Relaxed structures: P63/mcm Nb5N6(0001) on F-43m InAs(111)A

3 cells of Nb5N6(0001) on 4 of InAs(111)A, with [01-10] along [10-1]; the film is strained by −4.4% and −4.4% in the plane and +3.2% along its normal. The learned potential PET-MAD placed the film on the substrate, for up to three pairs of terminations. DFT then relaxed up to 6 Å on each side of the interface, with the rest of the substrate held and the rest of the film rigid, and the same atoms of each slab alone.

The interface (28 As, 28 In, 54 N and 45 Nb atoms), relaxed in r2SCAN+rVV10:
155
Lattice="8.6093 0 0 -4.3047 7.4559 0 0 0 53.76" pbc="T T F"
In 0.003 7.455 6.78
As 0 2.475 7.81
As 4.303 2.349 8.289
As -2.032 6.274 8.29
As 2.045 6.272 8.287
In 0.004 0.141 8.986
In -2.024 3.646 8.983
In 2.021 3.648 8.987
In 0.009 7.454 9.629
As -2.154 3.729 11.685
As 2.155 3.73 11.687
As 4.305 7.451 11.685
As 4.305 0.002 12.118
In 2.152 1.243 12.644
In 6.457 1.243 12.644
In 0 4.971 12.644
In 4.305 4.971 12.644
As 2.152 1.243 15.28
As 6.457 1.243 15.28
As 0 4.971 15.28
As 4.305 4.971 15.28
In 0 2.485 16.159
In 4.305 2.485 16.159
In -2.152 6.213 16.159
In 2.152 6.213 16.159
As 0 2.485 18.795
As 4.305 2.485 18.795
As -2.152 6.213 18.795
As 2.152 6.213 18.795
In 0 0 19.674
In 4.305 0 19.674
In -2.152 3.728 19.674
In 2.152 3.728 19.674
As 0 0 22.31
As 4.305 0 22.31
As -2.152 3.728 22.31
As 2.152 3.728 22.31
In 2.152 1.243 23.189
In 6.457 1.243 23.189
In 0 4.971 23.189
In 4.305 4.971 23.189
As 2.032 1.148 25.838
As 6.493 1.314 25.794
As 4.427 4.974 25.808
As 0.077 4.98 25.913
In 4.214 2.437 26.42
In 2.293 6.273 26.599
In 0.008 2.502 26.901
In -2.061 6.182 26.935
As 3.72 2.647 29.06
As 2.797 7.012 29.112
In 6.148 3.603 29.459
As -0.179 2.271 29.579
In 1.787 4.471 29.593
As -2.228 6.215 29.625
In 0.308 7.344 29.972
Nb 3.978 7.275 31.547
Nb 3.928 2.268 31.62
Nb -0.396 4.724 31.595
N 1.054 0.625 32.633
N 6.852 0.599 32.591
N 2.521 3.095 32.627
N 5.348 3.101 32.594
N 1.017 5.581 32.626
N 3.955 5.646 32.586
N 3.949 0.638 32.678
N -0.355 3.14 32.679
N -1.776 5.563 32.667
Nb 2.485 1.426 33.998
Nb 5.426 1.441 33.983
Nb -0.371 1.483 33.989
Nb -1.823 3.909 34.005
Nb 1.105 3.934 33.998
Nb 3.931 3.984 33.977
Nb -3.194 6.423 33.977
Nb 2.485 6.396 33.954
Nb -0.374 6.457 33.998
N 6.82 0.61 35.349
N 5.369 3.102 35.342
N 3.944 5.609 35.345
N 1.072 0.613 35.351
N 3.951 0.635 35.37
N -0.367 3.113 35.374
N 2.518 3.109 35.359
N -1.795 5.592 35.371
N 1.078 5.594 35.354
Nb 1.065 2.269 36.641
Nb 3.949 2.296 36.619
Nb -0.356 4.772 36.62
Nb 5.364 4.756 36.636
Nb 1.067 7.242 36.642
Nb 3.952 7.261 36.617
N -0.347 1.447 37.945
N 5.355 1.443 37.944
N 2.501 1.476 37.944
N 1.05 3.929 37.944
N 3.957 3.932 37.945
N -1.804 3.961 37.944
N -3.254 6.414 37.944
N -0.347 6.418 37.945
N 2.501 6.447 37.944
Nb 1.095 0.609 39.301
Nb 3.91 0.613 39.3
Nb 6.809 0.659 39.3
Nb -0.395 3.098 39.3
Nb 2.505 3.144 39.3
Nb 5.399 3.094 39.301
Nb -1.8 5.629 39.3
Nb 1.095 5.58 39.301
Nb 3.91 5.584 39.3
N -0.346 1.448 40.657
N 5.354 1.441 40.657
N 2.502 1.478 40.657
N 1.049 3.927 40.657
N 3.959 3.933 40.657
N -1.803 3.963 40.657
N -3.256 6.412 40.657
N -0.346 6.418 40.657
N 2.502 6.448 40.657
Nb 1.069 2.281 41.985
Nb 3.938 2.282 41.986
Nb -0.367 4.768 41.986
Nb 5.374 4.766 41.985
Nb 1.07 7.252 41.985
Nb 3.938 7.253 41.986
N 1.059 0.628 43.312
N 3.943 0.637 43.31
N 6.813 0.621 43.309
N -0.362 3.122 43.31
N 2.509 3.107 43.309
N 5.364 3.114 43.312
N -1.796 5.592 43.309
N 1.059 5.599 43.312
N 3.943 5.608 43.31
Nb 2.485 1.431 44.654
Nb -0.38 1.484 44.653
Nb 5.406 1.453 44.654
Nb -1.82 3.916 44.654
Nb 1.101 3.938 44.654
Nb 3.925 3.97 44.653
Nb -3.203 6.424 44.654
Nb 2.485 6.401 44.654
Nb -0.38 6.455 44.653
N 1.032 0.619 46.047
N 6.833 0.602 46.05
N 3.946 0.66 46.044
N -0.358 3.145 46.044
N 2.528 3.087 46.05
N 5.337 3.105 46.047
N -1.777 5.572 46.05
N 1.033 5.59 46.047
N 3.946 5.631 46.044
Nb 3.94 2.28 46.996
Nb -0.364 4.765 46.996
Nb 3.94 7.25 46.996

The strained slab of P63/mcm Nb5N6(0001) alone (54 N and 45 Nb atoms), relaxed in r2SCAN+rVV10:
99
Lattice="8.6093 0 0 -4.3047 7.4559 0 0 0 28.8" pbc="T T F"
Nb 3.97 2.315 6.727
Nb -0.334 4.8 6.727
Nb 3.97 7.286 6.727
N 6.86 0.636 7.688
N 1.074 0.651 7.688
N 3.978 0.687 7.688
N 2.556 3.121 7.688
N 5.378 3.137 7.688
N -0.326 3.172 7.688
N -1.749 5.607 7.688
N 1.074 5.622 7.688
N 3.979 5.657 7.688
Nb -0.346 1.527 9.076
Nb 2.508 1.458 9.073
Nb 5.446 1.479 9.071
Nb -1.796 3.943 9.073
Nb 1.141 3.965 9.071
Nb 3.959 4.012 9.076
Nb -3.164 6.45 9.072
Nb 2.508 6.428 9.073
Nb -0.346 6.498 9.076
N 6.848 0.647 10.437
N 1.092 0.652 10.427
N 3.978 0.675 10.435
N 2.543 3.132 10.437
N 5.397 3.137 10.427
N -0.327 3.16 10.435
N -1.761 5.618 10.437
N 1.092 5.622 10.427
N 3.978 5.646 10.435
Nb 1.089 2.304 11.742
Nb 3.978 2.328 11.725
Nb -0.326 4.813 11.725
Nb 5.394 4.789 11.742
Nb 1.089 7.274 11.742
Nb 3.978 7.298 11.725
N -0.323 1.484 13.044
N 2.525 1.513 13.043
N 5.379 1.48 13.043
N -1.78 3.998 13.043
N 1.075 3.966 13.043
N 3.981 3.97 13.044
N -3.23 6.451 13.043
N -0.323 6.455 13.044
N 2.525 6.484 13.043
Nb 1.119 0.646 14.401
Nb 3.934 0.65 14.399
Nb 6.833 0.696 14.4
Nb -0.371 3.135 14.399
Nb 5.423 3.131 14.401
Nb 2.529 3.181 14.4
Nb 1.119 5.617 14.401
Nb 3.934 5.621 14.399
Nb -1.776 5.666 14.4
N -0.322 1.485 15.756
N 2.526 1.515 15.757
N 5.378 1.478 15.756
N -1.779 4 15.757
N 1.073 3.964 15.756
N 3.983 3.97 15.756
N -3.232 6.449 15.756
N -0.322 6.456 15.756
N 2.526 6.486 15.757
Nb 1.094 2.318 17.084
Nb 3.962 2.32 17.085
Nb -0.343 4.805 17.085
Nb 5.398 4.804 17.084
Nb 1.093 7.289 17.084
Nb 3.962 7.29 17.085
N 1.083 0.665 18.411
N 3.967 0.674 18.41
N 6.837 0.659 18.409
N 2.533 3.144 18.409
N -0.338 3.16 18.41
N 5.388 3.151 18.411
N -1.772 5.629 18.409
N 1.083 5.636 18.411
N 3.967 5.645 18.41
Nb -0.356 1.522 19.752
Nb 2.509 1.468 19.753
Nb 5.43 1.49 19.754
Nb -1.796 3.953 19.753
Nb 1.125 3.976 19.754
Nb 3.949 4.007 19.752
Nb 2.509 6.438 19.753
Nb -3.179 6.461 19.754
Nb -0.356 6.492 19.752
N 6.857 0.639 21.149
N 1.056 0.657 21.147
N 3.97 0.697 21.143
N 2.552 3.124 21.149
N 5.361 3.142 21.147
N -0.334 3.183 21.143
N -1.753 5.61 21.149
N 1.057 5.627 21.147
N 3.97 5.668 21.143
Nb 3.964 2.317 22.095
Nb -0.34 4.802 22.095
Nb 3.964 7.288 22.095

The interface (28 As, 28 In, 54 N and 45 Nb atoms), relaxed in r2SCAN+rVV10:
155
Lattice="8.6093 0 0 -4.3047 7.4559 0 0 0 53.76" pbc="T T F"
As 4.307 2.415 6.628
As -2.089 6.244 6.627
As 2.097 6.245 6.627
In 2.574 3.971 7.804
In 6.053 3.959 7.796
In 4.309 6.977 7.795
In 0.003 7.455 7.792
As 0 0.017 10.387
As -2.137 3.715 10.391
As 2.136 3.714 10.393
As 0 7.451 10.422
In 2.167 1.229 11.276
In 6.443 1.23 11.276
In -0.002 4.984 11.276
In 4.304 4.97 11.286
As 2.152 1.243 13.911
As 6.457 1.243 13.911
As 0 4.971 13.911
As 4.305 4.971 13.911
In 0 2.485 14.79
In 4.305 2.485 14.79
In -2.152 6.213 14.79
In 2.152 6.213 14.79
As 0 2.485 17.426
As 4.305 2.485 17.426
As -2.152 6.213 17.426
As 2.152 6.213 17.426
In 0 0 18.305
In 4.305 0 18.305
In -2.152 3.728 18.305
In 2.152 3.728 18.305
As 0 0 20.941
As 4.305 0 20.941
As -2.152 3.728 20.941
As 2.152 3.728 20.941
In 2.152 1.243 21.819
In 6.457 1.243 21.819
In 0 4.971 21.819
In 4.305 4.971 21.819
As 2.152 1.243 24.456
As 6.457 1.243 24.456
As 0 4.971 24.456
As 4.305 4.971 24.456
In -0.002 2.488 25.186
In 4.301 2.519 25.275
In 2.158 6.198 25.349
In -2.168 6.2 25.366
As 4.091 2.324 27.841
As 1.986 6.328 27.931
As -2.363 6.311 27.955
In 6.017 3.849 28.838
In 2.123 3.853 28.809
As -0.233 2.605 29.119
In -0.184 7.344 29.082
In 4.112 7.286 29.264
As 4.034 3.397 30.819
Nb -0.364 3.154 31.808
Nb 3.944 5.886 31.799
Nb 3.951 0.716 31.858
N 3.954 4.051 32.744
N -1.771 3.988 32.821
N 1.026 4.002 32.812
N 2.507 6.536 32.839
N -3.251 6.554 32.842
N 2.525 1.506 32.879
N 5.344 1.518 32.888
N -0.361 1.574 32.853
N -0.361 6.529 32.863
Nb 6.781 2.343 34.213
Nb 1.103 2.363 34.209
Nb 3.924 2.4 34.23
Nb 2.476 4.818 34.161
Nb 5.409 4.838 34.166
Nb -0.382 4.887 34.2
Nb -1.826 7.308 34.227
Nb 1.1 7.327 34.227
Nb 3.921 7.379 34.235
N 1.069 4.021 35.55
N 3.937 4.048 35.543
N 2.504 1.536 35.593
N 5.365 1.532 35.584
N -0.367 1.554 35.584
N -1.808 4.024 35.568
N -3.25 6.496 35.566
N -0.367 6.516 35.589
N 2.507 6.484 35.568
Nb -0.367 3.216 36.844
Nb 3.94 5.684 36.837
Nb 1.049 0.705 36.876
Nb 3.939 0.721 36.859
Nb 5.355 3.201 36.862
Nb 1.05 5.658 36.863
N 1.038 2.36 38.169
N 3.945 2.364 38.17
N 6.793 2.393 38.169
N -0.36 4.849 38.17
N 5.343 4.846 38.169
N 2.489 4.878 38.169
N 1.038 7.331 38.169
N 3.945 7.335 38.17
N -1.816 7.364 38.169
Nb -0.407 1.53 39.525
Nb 5.387 1.526 39.527
Nb 2.492 1.576 39.526
Nb 1.082 4.011 39.527
Nb 3.898 4.015 39.525
Nb -1.812 4.061 39.526
Nb -3.222 6.497 39.527
Nb -0.407 6.501 39.525
Nb 2.492 6.546 39.526
N 1.037 2.358 40.882
N 3.947 2.365 40.882
N 6.794 2.395 40.883
N 5.342 4.844 40.882
N -0.358 4.85 40.882
N 2.49 4.88 40.883
N 1.037 7.329 40.882
N 3.947 7.335 40.882
N -1.815 7.366 40.883
Nb 1.057 0.713 42.21
Nb 3.926 0.714 42.211
Nb -0.379 3.2 42.211
Nb 5.362 3.198 42.21
Nb 1.057 5.683 42.21
Nb 3.926 5.685 42.211
N 2.496 1.538 43.534
N 5.351 1.545 43.537
N -0.374 1.554 43.536
N -1.808 4.024 43.534
N 1.047 4.031 43.537
N 3.931 4.04 43.536
N -3.258 6.516 43.537
N -0.374 6.525 43.536
N 2.496 6.509 43.534
Nb 6.777 2.348 44.879
Nb 1.089 2.37 44.879
Nb 3.912 2.401 44.878
Nb 2.473 4.833 44.879
Nb -0.392 4.887 44.878
Nb 5.394 4.856 44.879
Nb -1.832 7.318 44.879
Nb 1.089 7.341 44.879
Nb 3.913 7.372 44.878
N 2.516 1.519 46.275
N 5.325 1.536 46.272
N -0.371 1.577 46.269
N -1.789 4.004 46.275
N 1.02 4.022 46.272
N 3.934 4.062 46.269
N -3.284 6.507 46.272
N -0.371 6.548 46.269
N 2.516 6.49 46.275
Nb 3.928 0.712 47.221
Nb -0.376 3.197 47.221
Nb 3.928 5.682 47.221
